Relaxed surfaces of ThHfGe2Zr4O16 (P2)

Miller indices refer to the conventional cell with roughly a = 5.1 Å, b = 5.1 Å, c = 10.8 Å, beta = 92.0°. A slab's termination, or an adsorbate's site, needn't be the most stable one. Unless it was free, the lattice is the bulk crystal's, which may come from another functional.

A (001) slab (2 Ge, 1 Hf, 16 O, 1 Th and 4 Zr atoms), relaxed in r2SCAN with the first 9 atoms held:
24
Lattice="5.0596 0 0 0 5.0784 0 0 0 25.5863" pbc="T T F"
Hf 2.352 2.52 11.337
Ge 4.882 5.069 11.337
O 3.787 1.064 12.243
O 0.912 3.976 12.233
O 1.348 1.552 13.02
O 3.332 3.521 13.007
Zr 4.902 2.559 13.942
Zr 2.341 5.047 13.915
O 0.686 4.22 14.808
O 0.994 1.155 7.819
O 3.719 3.891 7.813
Zr 4.885 2.526 8.745
Zr 2.358 5.062 8.749
O 3.361 1.515 9.621
O 1.354 3.529 9.618
O 0.921 1.081 10.465
O 3.795 3.965 10.459
O 3.725 1.147 14.85
O 3.215 3.782 15.709
O 1.08 1.707 15.755
Th 4.714 0.161 16.732
Ge 2.182 2.729 16.724
O 3.247 1.674 17.604
O 1.164 3.814 17.632

A (111) slab (8 Ge, 4 Hf, 64 O, 4 Th and 16 Zr atoms), relaxed in r2SCAN with the first 38 atoms held:
96
Lattice="7.1687 0 0 -3.347 11.4779 0 0 0 29.5857" pbc="T T F"
O 2.539 8.733 12.241
O -1.728 8.792 12.234
Zr 5.521 4.585 12.545
O 0.175 3.603 12.636
Zr 1.951 4.591 12.609
O -1.794 11.451 12.842
O 4.056 6.386 12.855
O 2.579 11.434 12.853
Ge 3.743 1.549 13.395
Hf 0.152 1.551 13.389
O 0.501 6.208 13.517
O 2.2 2.392 13.695
O 5.276 2.409 13.681
O 0.402 9.137 13.811
Zr -1.413 10.001 14.215
Zr 2.23 9.971 14.22
O 3.731 0.182 14.537
O 4.001 8.962 14.472
O 2.532 4.816 14.566
O 5.435 4.873 14.573
O 0.167 0.023 15.019
Ge 0.433 6.639 15.224
Th 3.987 6.649 15.195
O 0.169 2.657 15.267
O -1.032 7.535 15.619
O 1.869 7.594 15.612
Zr 1.95 3.387 15.923
O 3.772 2.405 16.014
Zr 5.548 3.393 15.988
O 0.485 5.188 16.233
O -0.992 10.236 16.231
O 1.803 10.253 16.22
Ge 0.172 0.351 16.773
Hf 3.75 0.353 16.767
O 4.098 5.011 16.895
O 1.705 1.211 17.059
O 5.797 1.194 17.073
O 3.999 7.939 17.189
O -1.837 6.929 7.841
O 2.519 6.886 7.896
Th 3.904 8.607 8.241
O 1.848 9.695 8.209
O -1.222 9.798 8.598
O 0.134 4.504 8.9
Ge 0.371 9.199 8.92
O 3.739 4.549 9.102
Zr 1.92 5.645 9.224
Zr 5.498 5.669 9.277
O 2.315 1.242 9.491
O 5.084 1.269 9.455
O 0.386 7.514 9.482
O 3.879 10.392 10.131
Hf 3.715 2.621 10.158
O 4.079 7.363 10.152
Ge 0.144 3.048 10.278
O 5.67 3.541 10.558
O 1.777 3.573 10.553
O 0.451 10.091 10.575
Zr -1.504 11.273 10.658
Zr 2.218 11.392 10.748
O 0.132 1.421 11.092
O -1.044 6.011 11.213
O 1.871 6.092 11.2
O 3.752 1.104 11.675
Th 0.39 7.812 11.859
Ge 4.002 7.838 11.863
O 3.737 3.819 11.966
Zr 2.14 8.757 17.526
Zr -1.332 8.778 17.591
O 3.98 10.443 17.843
O -0.961 3.597 17.911
O 1.96 3.661 17.899
O 0.417 7.702 17.953
O 0.345 10.302 18.356
O 3.719 1.46 18.532
Ge 4.154 5.255 18.723
Th 0.631 5.309 18.865
Zr 5.454 2.143 19.157
O -1.576 6.249 19.187
O 2.767 6.239 19.198
Zr 1.865 2.133 19.301
O 0.092 1.184 19.397
O 2.612 9.022 19.438
O -1.847 9.057 19.566
O 4.272 3.779 19.706
Hf 3.878 10.629 20.059
Ge 0.335 10.697 20.125
O 0.95 3.582 20.248
O 5.197 0.154 20.27
O 2.16 0.128 20.364
Zr -1.154 7.638 20.804
O 0.662 6.697 20.912
Zr 2.495 7.912 21.057
O 0.36 9.235 21.121
O 4.283 7.121 21.592
O 3.381 9.649 21.684

A (010) slab (6 Ge, 3 Hf, 48 O, 3 Th and 12 Zr atoms), relaxed in r2SCAN with the first 32 atoms held:
72
Lattice="5.0596 0 0 0.3551 10.818 0 0 0 30.4925" pbc="T T F"
O 4.142 4.503 12.401
O 1.273 6.315 12.401
O 4.042 1.882 12.526
O 1.372 8.936 12.526
O 1.703 3.727 12.888
O 3.712 7.091 12.888
O 1.444 0.976 13.091
O 3.971 9.842 13.091
Zr 0.198 2.804 13.896
Hf 2.707 5.409 13.857
Zr 5.217 8.014 13.896
Ge 2.53 0 14.077
O 3.687 3.739 14.858
O 1.727 7.079 14.858
O 3.511 1.03 15.127
O 1.904 9.788 15.127
O 1.268 4.514 15.313
O 4.147 6.304 15.313
O 1.041 1.938 15.557
O 4.374 8.88 15.557
Zr 2.696 2.832 16.384
Ge 0.178 5.409 16.405
Zr 2.718 7.986 16.384
Th 0 0 16.573
O 4.142 4.503 17.479
O 1.273 6.315 17.479
O 4.042 1.882 17.604
O 1.372 8.936 17.604
O 1.703 3.727 17.967
O 3.712 7.091 17.967
O 1.444 0.976 18.169
O 3.971 9.842 18.169
O 1.513 4.195 7.816
O 3.902 6.623 7.816
O 1.471 1.153 8.083
O 3.944 9.665 8.083
Ge 2.53 0 8.903
Zr 0.564 2.829 8.865
Hf 2.707 5.409 8.86
Zr 4.851 7.989 8.865
O 3.777 3.703 9.545
O 1.638 7.115 9.545
O 3.593 1.014 9.941
O 1.821 9.804 9.941
O 1.333 4.508 10.353
O 4.082 6.31 10.353
O 1.146 1.989 10.584
O 4.269 8.829 10.584
Zr 2.799 2.879 11.33
Zr 2.616 7.939 11.33
Ge 0.178 5.409 11.368
Th 0 0 11.48
Hf 2.707 5.409 18.938
Zr 0.268 2.741 19.04
Zr 5.147 8.077 19.04
Ge 2.53 0 19.179
O 3.721 3.669 19.802
O 1.694 7.149 19.802
O 3.63 1.011 20.133
O 1.784 9.807 20.133
O 1.317 4.489 20.4
O 4.097 6.329 20.4
O 1.064 1.898 20.849
O 4.351 8.92 20.849
Zr 2.939 2.821 21.468
Ge 0.178 5.409 21.465
Zr 2.476 7.997 21.468
Th 0 0 21.82
O 4.171 4.3 22.306
O 1.243 6.518 22.306
O 3.59 1.463 22.696
O 1.825 9.355 22.696

A (11-2) slab (8 Ge, 4 Hf, 64 O, 4 Th and 16 Zr atoms), relaxed in r2SCAN with the first 40 atoms held:
96
Lattice="7.1687 0 0 0.2773 12.8404 0 0 0 27.0795" pbc="T T F"
O 7.309 6.762 11.252
O 0.223 0.395 11.487
O 1.679 9.101 11.566
O 5.771 9.102 11.588
O 1.592 2.9 11.679
O 5.86 2.869 11.73
Zr 1.907 5.206 11.942
Zr 5.55 5.191 11.968
Hf 3.723 8.344 12.064
Ge 7.314 8.347 12.069
Ge 0.155 2.007 12.195
Th 3.709 1.991 12.169
Zr 1.951 11.526 12.206
Zr 5.521 11.472 12.171
O 3.74 10.505 12.344
O 3.722 4.356 12.376
O 0.153 4.771 12.919
O 2.328 6.941 12.994
O 5.124 6.943 12.974
O 7.343 10.941 13.002
O 2.255 0.369 13.23
O 5.158 0.409 13.189
O 7.302 8.41 13.85
O 0.208 1.913 13.96
O 3.738 8.693 14.271
O 3.821 2.326 14.506
O 2.2 11.033 14.608
O 5.276 11.032 14.586
O 5.19 4.831 14.699
O 2.289 4.8 14.75
Zr 1.979 7.122 14.988
Zr 5.505 7.137 14.961
Ge 3.743 10.278 15.089
Hf 7.321 10.275 15.084
Zr 1.672 0.562 15.191
Zr 5.271 0.617 15.226
Th 0.138 3.922 15.189
Ge 3.753 3.938 15.214
O 0.151 6.287 15.395
O 7.338 12.436 15.364
O 6.807 4.814 7.799
O 0.959 10.829 7.977
O 3.558 4.796 8.241
O 4.439 11.229 8.385
O 5.369 1.015 8.484
O 2.469 0.92 8.59
O 5.165 7.246 8.604
O 2.084 7.284 8.579
Zr 5.765 3.411 8.82
Ge 3.965 0.044 9.024
Zr 2.229 3.337 9.045
Ge 3.615 6.448 8.99
O 0.335 2.444 9.052
Hf 7.162 6.387 9.071
Th 0.588 12.773 9.057
O 7.188 8.551 9.197
Zr 1.79 9.539 9.229
Zr 5.444 9.646 9.314
O 3.898 2.841 9.888
O 1.462 4.962 9.944
O 5.875 4.998 10.036
O 3.694 9.064 10.008
O 6.329 11.204 10.25
O 1.983 11.364 10.218
O 4.011 0.01 10.821
O 3.627 6.478 10.798
O 3.749 6.702 15.925
O 3.504 0.01 15.991
O 1.544 8.861 15.992
O 5.932 8.854 16.003
O 5.846 2.314 16.186
O 1.609 2.369 16.165
O 3.747 10.28 16.841
O 3.791 3.84 16.97
O 7.316 10.612 17.188
O 1.459 0.162 17.439
O 0.125 4.338 17.447
O 5.537 0.156 17.531
Ge 0.149 6.056 17.569
O 1.691 6.758 17.642
Ge 7.367 12.277 17.612
O 5.78 6.753 17.718
Zr 1.928 9.179 18.088
Zr 5.534 9.161 18.097
Hf 3.756 12.079 18.089
Zr 5.33 2.529 18.23
Zr 1.777 2.576 18.246
Th 3.718 5.709 18.442
O 3.522 1.409 18.64
O 3.721 8.232 18.685
O 7.156 1.963 18.873
O 7.326 8.675 18.878
O 5.127 10.907 18.949
O 2.303 10.957 18.915
O 2.216 4.237 19.159
O 5.104 4.18 19.229
